Relaxed structures: F-43m CdSe(110) on C2/m SrBi2O4(100)

1 cell of CdSe(110) on 1 of SrBi2O4(100), with [1-10] along [010]; the film is strained by +0.4% and −1.2% in the plane and +0.7% along its normal. The learned potential PET-MAD placed the film on the substrate, for up to three pairs of terminations. DFT then relaxed up to 6 Å on each side of the interface, with the rest of the substrate held and the rest of the film rigid, and the same atoms of each slab alone.

The interface (8 Bi, 11 Cd, 16 O, 11 Se and 4 Sr atoms), relaxed in r2SCAN+rVV10:
50
Lattice="4.3374 0 0 0 6.0357 0 0 0 53.76" pbc="T T F"
Bi 2.169 3.102 6.593
O 0.003 3.734 6.891
O 2.171 5.21 6.938
Bi 4.337 5.894 7.019
O 2.171 2.382 8.488
O 0.001 5.843 9.032
Sr 0.001 3.428 9.652
Sr 2.17 0.557 10.174
O 2.169 4.189 10.802
O 0 1.597 11.341
Bi 2.169 4.112 12.816
O 2.169 0.244 12.969
O 0 4.797 12.963
Bi 0 0.891 13.256
Bi 0 3.786 16.144
O 2.169 4.433 16.431
O 0 5.916 16.437
Bi 2.169 0.565 16.584
O 0 3.08 18.058
O 2.169 0.501 18.594
Sr 2.168 4.104 19.181
Sr 0 1.266 19.784
O 0 4.904 20.322
O 2.168 2.292 20.986
O 0 0.882 22.442
Bi 0 4.769 22.356
Bi 2.168 1.577 22.915
O 2.169 5.381 23.045
Se 0.001 3.215 25.292
Cd 2.17 4.697 25.336
Se 2.17 0.308 27.389
Cd 0.002 1.824 27.496
Se 0.002 3.337 29.638
Cd 2.171 4.844 29.576
Se 2.17 0.287 31.773
Cd 0.002 1.796 31.773
Se 0.002 3.305 33.948
Cd 2.17 4.814 33.948
Se 2.17 0.287 36.123
Cd 0.002 1.796 36.123
Se 0.002 3.305 38.297
Cd 2.17 4.814 38.297
Se 2.17 0.287 40.472
Cd 0.002 1.796 40.472
Cd 2.174 4.777 42.594
Se 0.005 3.259 42.677
Se 2.175 0.275 44.759
Cd 0.007 1.789 44.925
Cd 2.177 4.338 46.445
Se 0.009 3.132 47.17

The strained slab of F-43m CdSe(110) alone (11 Cd and 11 Se atoms), relaxed in r2SCAN+rVV10:
22
Lattice="4.3374 0 0 0 6.0357 0 0 0 35.84" pbc="T T F"
Se 0.009 3.13 6.873
Cd 2.178 4.332 7.599
Cd 0.007 1.78 9.116
Se 2.175 0.265 9.286
Se 0.004 3.252 11.364
Cd 2.174 4.768 11.449
Se 2.17 0.28 13.57
Cd 0.001 1.789 13.57
Se 0.001 3.298 15.745
Cd 2.17 4.807 15.745
Se 2.17 0.28 17.919
Cd 0.001 1.789 17.919
Se 0.001 3.298 20.094
Cd 2.17 4.807 20.094
Se 2.17 0.28 22.269
Cd 0.001 1.789 22.269
Cd 2.174 4.77 24.391
Se 0.004 3.252 24.473
Se 2.174 0.268 26.556
Cd 0.007 1.783 26.722
Cd 2.176 4.332 28.242
Se 0.008 3.125 28.967
